Relaxed structures from a DFT study of these cases:
- a top Al atom (originally bonded to 3 O) carrying 2 HCOO (the surface has 2 H on its O atoms) on bare α-Al2O3(0001)
- the reaction Al(HCOO)* + HCOOH(g) → Al(HCOO)2* + H* (on O) at a top Al atom (originally bonded to 3 O) on bare α-Al2O3(0001)
- a top Al atom (originally bonded to 3 O) carrying 1 HCOO (the surface has 1 H on its O atoms) on bare α-Al2O3(0001)

They can include metastable forms and reference structures, such as a clean host or a free molecule. Learned potentials proposed many of the starting structures, and made any amorphous part.

A slab (Al56C2H4O88), relaxed in r2SCAN+rVV10 with the first 35 atoms held:
150
Lattice="12.5758 0 0 -6.2879 10.891 0 0 0 27.5" pbc="T T F"
Al 0.001 0 6
Al 8.085 1.556 6
Al 3.594 3.112 6
Al -0.897 4.668 6
Al 7.187 6.224 6
Al 2.696 7.78 6
Al -1.796 9.335 6
O 11.002 0.59 6.137
O 1.299 1.069 6.137
O 3.871 1.453 6.137
O 6.511 2.146 6.137
O 9.383 2.625 6.137
O -0.621 3.009 6.137
O 2.019 3.702 6.137
O 4.892 4.181 6.137
O 7.464 4.565 6.137
O -2.472 5.258 6.137
O 0.401 5.737 6.137
O 2.972 6.121 6.137
O 5.612 6.814 6.137
O -4.091 7.293 6.137
O -1.519 7.677 6.137
O 1.121 8.369 6.137
O 3.994 8.848 6.137
O 6.565 9.233 6.137
O -3.37 9.925 6.137
O -0.498 10.404 6.137
O 2.074 10.789 6.137
Al 5.391 1.038 7.002
Al 0.899 2.594 7.002
Al 8.984 4.149 7.002
Al 4.492 5.705 7.002
Al 0.001 7.261 7.002
Al -4.491 8.817 7.002
Al 3.594 10.373 7.002
Al 2.695 0.518 7.285
Al 10.78 2.075 7.281
Al 6.288 3.629 7.28
Al 1.8 5.188 7.287
Al -2.692 6.742 7.281
Al 5.387 8.3 7.282
Al 0.897 9.854 7.281
O 4.268 0.065 8.286
O 6.792 0.553 8.27
O 9.598 0.931 8.273
O -0.214 1.617 8.286
O 2.3 2.11 8.294
O 5.093 2.488 8.283
O 7.874 3.18 8.274
O 10.395 3.674 8.283
O 0.616 4.043 8.283
O 3.381 4.722 8.301
O 5.89 5.229 8.286
O 8.706 5.611 8.274
O -1.109 6.287 8.276
O 1.4 6.785 8.273
O 4.206 7.158 8.283
O 6.967 7.851 8.279
O -3.094 8.342 8.279
O -0.291 8.708 8.272
O 2.478 9.396 8.277
O 4.994 9.897 8.281
O -4.785 10.275 8.287
Al 8.092 1.549 9.161
Al 3.588 3.097 9.2
Al -0.885 4.681 9.176
Al 7.194 6.246 9.157
Al 2.688 7.776 9.172
Al -1.795 9.328 9.173
Al 6.281 10.889 9.183
Al 5.377 1.008 9.598
Al 0.899 2.597 9.572
Al 9.024 4.157 9.595
Al 4.478 5.717 9.607
Al -0.001 7.265 9.584
Al -4.492 8.825 9.587
Al 3.581 10.368 9.574
O 6.685 2.034 10.399
O 7.484 4.826 10.406
O -0.693 10.281 10.446
O 8.375 0.113 10.477
O 11.158 0.476 10.48
O 1.109 0.997 10.508
O 3.918 1.684 10.534
O 9.177 2.529 10.458
O -0.61 3.214 10.484
O 2.19 3.574 10.504
O 4.734 4.052 10.499
O -2.274 5.148 10.471
O 0.223 5.647 10.475
O 2.962 6.334 10.454
O 5.793 6.678 10.495
O 8.29 7.211 10.484
O -1.516 7.875 10.476
O 1.282 8.263 10.477
O 3.803 8.761 10.468
O 6.571 9.439 10.489
O -3.208 9.819 10.476
Al 6.383 3.645 11.131
Al 10.734 2.082 11.437
Al 2.715 0.518 11.503
Al 1.818 5.189 11.481
Al -2.702 6.727 11.477
Al 5.374 8.283 11.481
Al 0.873 9.892 11.468
Al 2.684 7.79 11.743
Al -1.806 9.332 11.746
Al 12.56 0.006 11.774
Al 8.053 1.62 11.778
Al 3.657 3.097 11.848
Al -0.911 4.696 11.756
Al 7.163 6.196 11.762
O 7.553 3.177 12.506
O 6.897 0.499 12.555
O 9.571 1.176 12.636
O -0.435 1.55 12.616
O 2.482 1.999 12.642
Al 0.903 2.594 12.582
O 10.48 3.587 12.566
O 0.609 4.259 12.618
O 3.226 4.65 12.605
H 8.93 4.833 12.646
O 8.69 5.773 12.597
O -1.297 6.207 12.627
O 1.58 6.677 12.63
O 4.204 7.367 12.573
O 6.777 7.712 12.648
O -2.934 8.213 12.61
O -0.288 8.937 12.629
O 2.272 9.322 12.61
O 5.147 9.787 12.621
O -4.786 10.472 12.63
O -2.21 10.839 12.611
O 5.991 5.058 12.7
Al 0.003 7.277 12.746
Al -4.508 8.809 12.731
Al 3.57 10.397 12.69
O 5.07 2.632 13.016
Al 4.404 5.776 13.128
Al 5.356 0.875 13.232
H 10.583 3.307 13.477
Al 6.433 3.577 13.769
O 5.594 0.63 15.038
O 7.071 2.302 15.04
O 4.48 5.904 14.954
O 6.23 4.565 15.339
C 6.557 1.276 15.537
C 5.403 5.451 15.67
H 6.974 0.903 16.48
H 5.493 5.853 16.685

A slab (Al56C2H4O88), relaxed in r2SCAN+rVV10 with the first 35 atoms held:
150
Lattice="12.5758 0 0 -6.2879 10.891 0 0 0 27.5" pbc="T T F"
Al 0.001 0 6
Al 8.085 1.556 6
Al 3.594 3.112 6
Al -0.897 4.668 6
Al 7.187 6.224 6
Al 2.696 7.78 6
Al -1.796 9.335 6
O 11.002 0.59 6.137
O 1.299 1.069 6.137
O 3.871 1.453 6.137
O 6.511 2.146 6.137
O 9.383 2.625 6.137
O -0.621 3.009 6.137
O 2.019 3.702 6.137
O 4.892 4.181 6.137
O 7.464 4.565 6.137
O -2.472 5.258 6.137
O 0.401 5.737 6.137
O 2.972 6.121 6.137
O 5.612 6.814 6.137
O -4.091 7.293 6.137
O -1.519 7.677 6.137
O 1.121 8.369 6.137
O 3.994 8.848 6.137
O 6.565 9.233 6.137
O -3.37 9.925 6.137
O -0.498 10.404 6.137
O 2.074 10.789 6.137
Al 5.391 1.038 7.002
Al 0.899 2.594 7.002
Al 8.984 4.149 7.002
Al 4.492 5.705 7.002
Al 0.001 7.261 7.002
Al -4.491 8.817 7.002
Al 3.594 10.373 7.002
Al 2.695 0.517 7.284
Al 10.783 2.075 7.28
Al 6.289 3.634 7.279
Al 1.798 5.186 7.281
Al -2.695 6.743 7.283
Al 5.39 8.299 7.287
Al 0.899 9.849 7.282
O 4.28 0.055 8.286
O 6.787 0.554 8.28
O 9.597 0.934 8.288
O -0.206 1.61 8.284
O 2.307 2.105 8.29
O 5.103 2.485 8.28
O 7.857 3.174 8.274
O 10.378 3.67 8.279
O 0.619 4.047 8.27
O 3.383 4.731 8.27
O 5.89 5.233 8.274
O 8.691 5.606 8.281
O -1.111 6.29 8.274
O 1.404 6.786 8.277
O 4.203 7.157 8.274
O 6.968 7.847 8.284
O -3.091 8.337 8.282
O -0.289 8.717 8.287
O 2.478 9.401 8.283
O 4.996 9.904 8.297
O -4.772 10.271 8.291
Al 8.069 1.55 9.154
Al 3.599 3.121 9.172
Al -0.892 4.678 9.162
Al 7.175 6.23 9.18
Al 2.7 7.778 9.173
Al -1.803 9.325 9.184
Al -6.271 10.888 9.197
Al 5.384 1.029 9.563
Al 0.932 2.591 9.6
Al 8.963 4.186 9.597
Al 4.49 5.71 9.577
Al 0.007 7.253 9.582
Al -4.496 8.81 9.593
Al 3.595 10.355 9.608
O 9.133 2.522 10.43
O -0.608 3.213 10.401
O 2.229 3.587 10.446
O 8.391 0.124 10.491
O 11.19 0.523 10.498
O 1.079 0.988 10.538
O 3.901 1.639 10.491
O 6.673 2.016 10.486
O 4.713 4.086 10.464
O 7.449 4.777 10.451
O -2.279 5.126 10.462
O 0.218 5.633 10.469
O 2.987 6.314 10.478
O 5.778 6.698 10.483
O 8.3 7.19 10.479
O -1.501 7.875 10.482
O 1.296 8.25 10.469
O 3.816 8.734 10.454
O 6.574 9.452 10.49
O -3.2 9.803 10.485
O -0.67 10.332 10.512
Al 10.72 2.155 11.144
Al 6.292 3.643 11.421
Al 2.68 0.514 11.503
Al 1.785 5.148 11.468
Al -2.684 6.692 11.479
Al 5.389 8.313 11.478
Al 0.93 9.843 11.487
Al 2.701 7.767 11.744
Al -0.019 0.05 11.839
Al 8.125 1.545 11.759
Al 3.598 3.1 11.753
Al -0.912 4.617 11.771
Al 7.195 6.189 11.765
Al -1.8 9.306 11.77
O 10.554 3.425 12.514
O 7.008 0.46 12.649
Al 5.398 1.007 12.552
O 2.496 1.989 12.604
O 5.149 2.684 12.598
O 7.733 3.107 12.587
O 0.628 4.164 12.557
O 3.196 4.618 12.626
O 6.062 5.089 12.621
O 8.725 5.775 12.6
O -1.284 6.148 12.627
O 1.58 6.646 12.612
O 4.216 7.366 12.629
O 6.789 7.727 12.62
O -2.92 8.191 12.62
O -0.266 8.903 12.62
O 2.309 9.295 12.579
O 5.142 9.8 12.61
O -4.776 10.463 12.648
O -2.198 10.832 12.624
O 9.698 1.115 12.683
H 8.895 4.827 12.701
Al 4.49 5.701 12.728
Al 0.003 7.236 12.722
Al -4.491 8.8 12.742
O -0.335 1.518 13.01
Al 3.584 10.272 13.127
Al 1.055 2.633 13.225
H 7.336 3.119 13.461
Al 10.743 2.249 13.768
O 1.178 2.936 15.034
O 3.416 10.337 14.952
O -1.015 3.342 15.087
O 9.814 1.656 15.284
C 9.499 0.487 15.622
C 0.139 3.409 15.568
H 0.257 3.922 16.53
H 9.014 0.368 16.597

A slab (Al56C2H4O88), relaxed in r2SCAN+rVV10 with the first 35 atoms held:
150
Lattice="12.5758 0 0 -6.2879 10.891 0 0 0 27.5" pbc="T T F"
Al 0.001 0 6
Al 8.085 1.556 6
Al 3.594 3.112 6
Al -0.897 4.668 6
Al 7.187 6.224 6
Al 2.696 7.78 6
Al -1.796 9.335 6
O 11.002 0.59 6.137
O 1.299 1.069 6.137
O 3.871 1.453 6.137
O 6.511 2.146 6.137
O 9.383 2.625 6.137
O -0.621 3.009 6.137
O 2.019 3.702 6.137
O 4.892 4.181 6.137
O 7.464 4.565 6.137
O -2.472 5.258 6.137
O 0.401 5.737 6.137
O 2.972 6.121 6.137
O 5.612 6.814 6.137
O -4.091 7.293 6.137
O -1.519 7.677 6.137
O 1.121 8.369 6.137
O 3.994 8.848 6.137
O 6.565 9.233 6.137
O -3.37 9.925 6.137
O -0.498 10.404 6.137
O 2.074 10.789 6.137
Al 5.391 1.038 7.002
Al 0.899 2.594 7.002
Al 8.984 4.149 7.002
Al 4.492 5.705 7.002
Al 0.001 7.261 7.002
Al -4.491 8.817 7.002
Al 3.594 10.373 7.002
Al 2.698 0.525 7.284
Al 10.778 2.077 7.287
Al 6.286 3.624 7.282
Al 1.799 5.186 7.283
Al -2.691 6.737 7.28
Al 5.384 8.3 7.284
Al 0.901 9.857 7.281
O 4.261 0.051 8.289
O 6.789 0.552 8.273
O 9.602 0.928 8.276
O -0.218 1.625 8.281
O 2.29 2.118 8.276
O 5.094 2.483 8.271
O 7.871 3.183 8.282
O 10.382 3.681 8.284
O 0.609 4.051 8.281
O 3.371 4.73 8.277
O 5.886 5.222 8.27
O 8.69 5.615 8.29
O -1.114 6.287 8.277
O 1.403 6.788 8.275
O 4.209 7.159 8.281
O 6.982 7.839 8.291
O -3.088 8.343 8.297
O -0.278 8.712 8.266
O 2.491 9.394 8.276
O 5.018 9.892 8.298
O -4.782 10.266 8.293
Al 0.005 0.03 9.193
Al 8.087 1.543 9.176
Al 3.585 3.106 9.172
Al -0.897 4.672 9.173
Al 7.158 6.202 9.15
Al 2.7 7.783 9.18
Al -1.761 9.337 9.181
Al -4.484 8.821 9.523
Al 5.373 1.033 9.611
Al 0.894 2.607 9.593
Al 8.976 4.138 9.621
Al 4.463 5.709 9.607
Al 0.037 7.264 9.569
Al 3.594 10.368 9.588
O 6.7 2.038 10.415
O 4.704 4.081 10.44
O -1.474 7.903 10.436
O 8.38 0.101 10.471
O 11.19 0.46 10.485
O 1.105 0.986 10.48
O 3.852 1.673 10.459
O 9.194 2.516 10.462
O -0.627 3.23 10.473
O 2.182 3.603 10.485
O 7.459 4.807 10.486
O -2.321 5.172 10.478
O 0.197 5.657 10.486
O 2.95 6.341 10.454
O 5.793 6.688 10.464
O 8.322 7.197 10.538
O 1.293 8.269 10.478
O 3.818 8.753 10.481
O -0.708 10.294 10.461
O 6.651 9.384 10.56
O -3.248 9.779 10.55
Al 6.259 3.569 11.337
Al -2.595 6.797 11.329
Al 2.715 0.568 11.535
Al 10.751 2.079 11.471
Al 1.802 5.193 11.485
Al 5.359 8.264 11.518
Al 0.887 9.892 11.482
Al 7.137 6.211 11.719
Al 0 0.027 11.8
Al 8.072 1.617 11.782
Al 3.609 3.139 11.763
Al -0.942 4.671 11.762
Al 2.687 7.771 11.758
Al -1.793 9.385 11.814
Al -4.518 8.844 12.252
O 4.133 0.025 12.639
O 6.933 0.486 12.569
O 9.589 1.148 12.624
O -0.411 1.557 12.628
O 2.474 2.049 12.647
O 5.135 2.693 12.563
O 7.665 3.174 12.561
O -2.043 3.547 12.606
O 0.587 4.274 12.629
O 3.209 4.664 12.615
O -1.361 6.208 12.603
O 1.556 6.672 12.631
O 4.203 7.321 12.598
O 6.8 7.719 12.608
O -2.956 8.165 12.56
O -0.285 8.916 12.635
O 2.283 9.301 12.623
O 5.156 9.783 12.625
O -4.756 10.497 12.621
H 9.609 3.816 12.663
O 6.012 5.087 12.67
Al -0.023 7.252 12.747
Al 3.575 10.378 12.737
Al 0.892 2.62 12.779
O 8.473 5.607 12.996
Al 5.413 1.082 13.137
Al 4.423 5.726 13.182
H 8.803 6.318 13.563
Al 7.265 4.353 13.774
O 5.703 1.283 14.943
O 4.728 5.856 14.98
O 6.996 3.124 15.149
O 6.951 5.6 15.181
C 5.842 6.048 15.548
C 6.487 2.049 15.552
H 5.828 6.655 16.46
H 6.749 1.752 16.576

A slab (Al56C2H4O88), relaxed in r2SCAN+rVV10 with the first 35 atoms held:
150
Lattice="12.5758 0 0 -6.2879 10.891 0 0 0 27.5" pbc="T T F"
Al 0.001 0 6
Al 8.085 1.556 6
Al 3.594 3.112 6
Al -0.897 4.668 6
Al 7.187 6.224 6
Al 2.696 7.78 6
Al -1.796 9.335 6
O 11.002 0.59 6.137
O 1.299 1.069 6.137
O 3.871 1.453 6.137
O 6.511 2.146 6.137
O 9.383 2.625 6.137
O -0.621 3.009 6.137
O 2.019 3.702 6.137
O 4.892 4.181 6.137
O 7.464 4.565 6.137
O -2.472 5.258 6.137
O 0.401 5.737 6.137
O 2.972 6.121 6.137
O 5.612 6.814 6.137
O -4.091 7.293 6.137
O -1.519 7.677 6.137
O 1.121 8.369 6.137
O 3.994 8.848 6.137
O 6.565 9.233 6.137
O -3.37 9.925 6.137
O -0.498 10.404 6.137
O 2.074 10.789 6.137
Al 5.391 1.038 7.002
Al 0.899 2.594 7.002
Al 8.984 4.149 7.002
Al 4.492 5.705 7.002
Al 0.001 7.261 7.002
Al -4.491 8.817 7.002
Al 3.594 10.373 7.002
Al 2.698 0.521 7.285
Al 10.777 2.075 7.285
Al 6.288 3.625 7.281
Al 1.8 5.187 7.282
Al -2.694 6.742 7.282
Al 5.388 8.299 7.285
Al 0.899 9.857 7.281
O 4.27 0.059 8.277
O 6.794 0.552 8.27
O 9.6 0.93 8.276
O -0.218 1.619 8.29
O 2.288 2.12 8.279
O 5.097 2.487 8.266
O 7.874 3.18 8.277
O 10.385 3.68 8.289
O 0.607 4.048 8.282
O 3.368 4.729 8.279
O 5.886 5.226 8.27
O 8.696 5.609 8.288
O -1.116 6.288 8.281
O 1.4 6.787 8.275
O 4.208 7.159 8.284
O 6.982 7.842 8.294
O -3.09 8.34 8.297
O -0.282 8.711 8.268
O 2.486 9.394 8.277
O 5.004 9.894 8.286
O -4.778 10.27 8.292
Al 7.169 6.209 9.147
Al 0.002 0 9.188
Al 8.085 1.546 9.176
Al 3.592 3.104 9.168
Al -0.897 4.677 9.165
Al 2.697 7.781 9.179
Al -1.777 9.346 9.175
Al 5.38 1.032 9.603
Al 0.894 2.598 9.575
Al 8.971 4.142 9.617
Al 4.473 5.713 9.607
Al 0.03 7.274 9.57
Al -4.48 8.824 9.584
Al 3.59 10.366 9.577
O 3.857 1.675 10.446
O 6.7 2.034 10.408
O 4.696 4.081 10.437
O -1.476 7.905 10.448
O 8.393 0.105 10.48
O 11.173 0.467 10.485
O 1.106 0.993 10.503
O 9.192 2.522 10.462
O -0.628 3.229 10.481
O 2.161 3.594 10.5
O 7.446 4.788 10.464
O -2.322 5.163 10.505
O 0.201 5.656 10.48
O 2.955 6.341 10.453
O 5.807 6.694 10.47
O 8.331 7.17 10.529
O 1.297 8.268 10.477
O 3.819 8.758 10.479
O 6.599 9.423 10.507
O -3.197 9.814 10.502
O -0.686 10.298 10.453
Al 6.251 3.561 11.337
Al 10.74 2.074 11.426
Al -2.608 6.816 11.36
Al 2.738 0.545 11.508
Al 1.811 5.203 11.486
Al 5.382 8.268 11.493
Al 0.895 9.896 11.481
Al -0.916 4.693 11.743
Al 7.175 6.189 11.708
Al 0.005 0.01 11.78
Al 8.071 1.626 11.791
Al 3.607 3.133 11.76
Al 2.698 7.777 11.757
Al -1.778 9.401 11.781
O 4.14 0.023 12.639
O 6.939 0.482 12.569
O 9.602 1.168 12.634
O -0.424 1.562 12.617
O 2.485 2.022 12.632
Al 0.909 2.612 12.634
O 5.118 2.69 12.559
O 7.604 3.137 12.575
O 10.474 3.6 12.583
O 0.587 4.273 12.632
O 3.209 4.664 12.608
H 9.146 4.83 12.645
O -1.344 6.213 12.604
O 1.562 6.679 12.63
O 4.219 7.326 12.586
O 6.813 7.69 12.638
O -2.914 8.201 12.584
O -0.277 8.928 12.628
O 2.295 9.307 12.619
O 5.171 9.778 12.628
O -4.757 10.481 12.637
O 6.011 5.096 12.66
Al -4.491 8.812 12.682
Al 3.588 10.387 12.689
Al -0.016 7.268 12.751
O 8.507 5.524 12.928
Al 5.421 1.087 13.134
Al 4.426 5.729 13.17
H 10.638 3.285 13.474
Al 7.26 4.361 13.761
O 5.718 1.303 14.938
O 4.712 5.848 14.971
O 7.013 3.143 15.166
O 6.941 5.616 15.158
C 5.827 6.033 15.542
C 6.501 2.064 15.555
H 5.804 6.606 16.477
H 6.759 1.757 16.578

A slab (Al56C2H4O88), relaxed in r2SCAN+rVV10 with the first 35 atoms held:
150
Lattice="12.5758 0 0 -6.2879 10.891 0 0 0 27.5" pbc="T T F"
Al 0.001 0 6
Al 8.085 1.556 6
Al 3.594 3.112 6
Al -0.897 4.668 6
Al 7.187 6.224 6
Al 2.696 7.78 6
Al -1.796 9.335 6
O 11.002 0.59 6.137
O 1.299 1.069 6.137
O 3.871 1.453 6.137
O 6.511 2.146 6.137
O 9.383 2.625 6.137
O -0.621 3.009 6.137
O 2.019 3.702 6.137
O 4.892 4.181 6.137
O 7.464 4.565 6.137
O -2.472 5.258 6.137
O 0.401 5.737 6.137
O 2.972 6.121 6.137
O 5.612 6.814 6.137
O -4.091 7.293 6.137
O -1.519 7.677 6.137
O 1.121 8.369 6.137
O 3.994 8.848 6.137
O 6.565 9.233 6.137
O -3.37 9.925 6.137
O -0.498 10.404 6.137
O 2.074 10.789 6.137
Al 5.391 1.038 7.002
Al 0.899 2.594 7.002
Al 8.984 4.149 7.002
Al 4.492 5.705 7.002
Al 0.001 7.261 7.002
Al -4.491 8.817 7.002
Al 3.594 10.373 7.002
Al 2.698 0.517 7.284
Al 10.777 2.072 7.278
Al 6.29 3.632 7.286
Al 1.802 5.191 7.283
Al -2.699 6.747 7.279
Al 5.392 8.297 7.285
Al 0.899 9.853 7.285
O 4.277 0.068 8.284
O 6.795 0.56 8.284
O 9.596 0.932 8.278
O -0.212 1.618 8.289
O 2.303 2.121 8.288
O 5.106 2.491 8.284
O 7.874 3.17 8.288
O 10.392 3.662 8.27
O 0.613 4.037 8.279
O 3.371 4.726 8.292
O 5.888 5.226 8.28
O 8.696 5.596 8.279
O -1.114 6.294 8.269
O 1.404 6.785 8.279
O 4.198 7.156 8.284
O 6.967 7.845 8.275
O -3.09 8.35 8.275
O -0.286 8.717 8.285
O 2.483 9.398 8.278
O 4.992 9.895 8.271
O -4.773 10.279 8.287
Al -0.897 4.677 9.118
Al 8.091 1.547 9.179
Al 3.603 3.109 9.186
Al 7.174 6.225 9.183
Al 2.694 7.784 9.186
Al -1.798 9.347 9.181
Al 6.284 10.878 9.175
Al 5.402 1.04 9.589
Al 0.906 2.587 9.564
Al 8.968 4.136 9.604
Al 4.49 5.716 9.59
Al 0.018 7.279 9.602
Al -4.496 8.832 9.603
Al 3.589 10.355 9.572
O -2.267 5.121 10.421
O 0.221 5.634 10.44
O 8.305 7.193 10.425
O 6.565 9.458 10.449
O 8.392 0.109 10.489
O 11.175 0.46 10.461
O 1.121 0.995 10.498
O 3.893 1.658 10.486
O 6.701 2.046 10.479
O 9.227 2.525 10.476
O -0.619 3.206 10.501
O 2.161 3.578 10.519
O 4.7 4.094 10.484
O 7.482 4.794 10.481
O 2.976 6.33 10.494
O 5.785 6.7 10.478
O -1.535 7.889 10.451
O 1.315 8.271 10.459
O 3.814 8.761 10.489
O -3.179 9.788 10.506
O -0.678 10.317 10.484
Al -2.721 6.709 11.246
Al 10.786 2.013 11.397
Al 2.715 0.49 11.501
Al 6.302 3.662 11.472
Al 1.788 5.224 11.506
Al 5.425 8.288 11.48
Al 0.895 9.853 11.48
Al -0.872 4.722 11.654
Al 8.114 1.607 11.767
Al 3.609 3.116 11.774
Al 7.267 6.22 11.811
Al 2.675 7.785 11.775
Al -1.801 9.291 11.793
Al -6.252 10.865 11.766
O -1.297 6.244 12.511
O 6.992 0.483 12.624
O 9.639 1.162 12.617
O -0.403 1.541 12.588
O 2.498 1.996 12.628
Al 0.923 2.602 12.551
O 5.136 2.702 12.617
O 7.7 3.137 12.611
O 0.576 4.267 12.614
O 3.195 4.651 12.627
O 6.089 5.137 12.631
O 8.828 5.851 12.609
O 1.524 6.697 12.638
O 4.215 7.374 12.627
O 6.845 7.775 12.579
O -0.257 8.899 12.588
O 2.294 9.315 12.636
O 5.184 9.785 12.625
O -4.74 10.447 12.601
O -2.174 10.835 12.646
Al 5.402 1.036 12.735
O -2.008 3.613 12.664
H 8.294 3.898 12.679
Al 4.508 5.717 12.741
Al 3.604 10.375 12.694
O -2.904 8.172 12.791
Al 0.002 7.301 13.159
Al -4.514 8.847 13.161
Al -2.573 6.452 13.845
C 10.325 3.645 13.922
H 10.169 2.676 14.4
O -2.336 4.689 14.588
O -0.935 7.101 14.697
O -4.645 8.826 14.99
O -3.558 6.903 15.361
H -0.906 7.658 15.474
C -4.267 7.874 15.715
H 7.99 7.895 16.764
